Relaxed point defects in CaNaPt2Ge (Cc)

Each is one defect in a periodic cell, named by the atoms that it adds and removes. Nearby atoms may have rearranged, and its site needn't be the most stable one. Unless it was free, the lattice is the bulk crystal's, which may come from another functional.

One Ca vacancy (Ca11Ge12Na12Pt24), relaxed in r2SCAN:
59
Lattice="-9.5561 0 -0.0676 -4.778 8.5328 -0.0338 3.1417 0 -14.9863" pbc="T T T"
Pt -7.659 7.696 -15.054
Pt -0.407 0.754 -14.979
Pt -9.929 6.41 -15.049
Ca -5.264 6.392 -13.953
Ca -0.418 3.587 -13.93
Ge -2.08 0.593 -13.152
Ge -6.775 3.367 -13.177
Ge -2.05 6.245 -13.166
Na 1.343 0.639 -12.498
Na -3.629 3.455 -12.514
Na -8.448 6.459 -12.442
Pt -3.652 0.751 -11.275
Pt -5.923 2.072 -11.253
Pt -8.421 3.595 -11.349
Pt -1.178 4.892 -11.266
Pt -3.638 6.428 -11.306
Pt -5.934 7.746 -11.311
Ca -1.221 2.069 -10.183
Ca -5.996 4.916 -10.202
Ca -10.787 7.782 -10.227
Ge -7.583 2.207 -9.434
Ge -2.813 5.04 -9.395
Ge -7.583 7.897 -9.437
Na -4.383 2.127 -8.665
Na -9.174 4.964 -8.715
Na -4.395 7.805 -8.68
Pt -11.518 6.459 -7.582
Pt -9.21 7.782 -7.577
Pt -1.957 0.76 -7.506
Pt 0.346 2.087 -7.514
Pt -6.737 3.614 -7.547
Pt -4.435 4.938 -7.536
Ca -6.798 0.751 -6.423
Ca -2.019 3.592 -6.409
Ca -6.801 6.444 -6.423
Ge -8.375 3.507 -5.686
Ge -3.603 0.657 -5.634
Ge -3.607 6.361 -5.648
Na -9.97 6.442 -4.955
Na -0.42 0.751 -4.877
Na -5.189 3.585 -4.918
Pt -5.235 0.781 -3.765
Pt -7.539 2.108 -3.785
Pt -10.017 3.634 -3.846
Pt -2.755 4.958 -3.765
Pt -5.225 6.483 -3.769
Pt -7.535 7.794 -3.769
Ca -7.592 4.966 -2.686
Ca -12.383 7.827 -2.688
Ca -2.848 2.141 -2.625
Ge -9.197 2.229 -1.947
Ge -4.378 5.06 -1.897
Ge -9.175 7.907 -1.913
Na -10.756 4.946 -1.214
Na -5.901 7.855 -1.077
Na -6.131 2.004 -1.013
Pt -8.361 3.633 -0.071
Pt -6.031 4.889 -0.075
Pt -1.262 2.098 -0.04
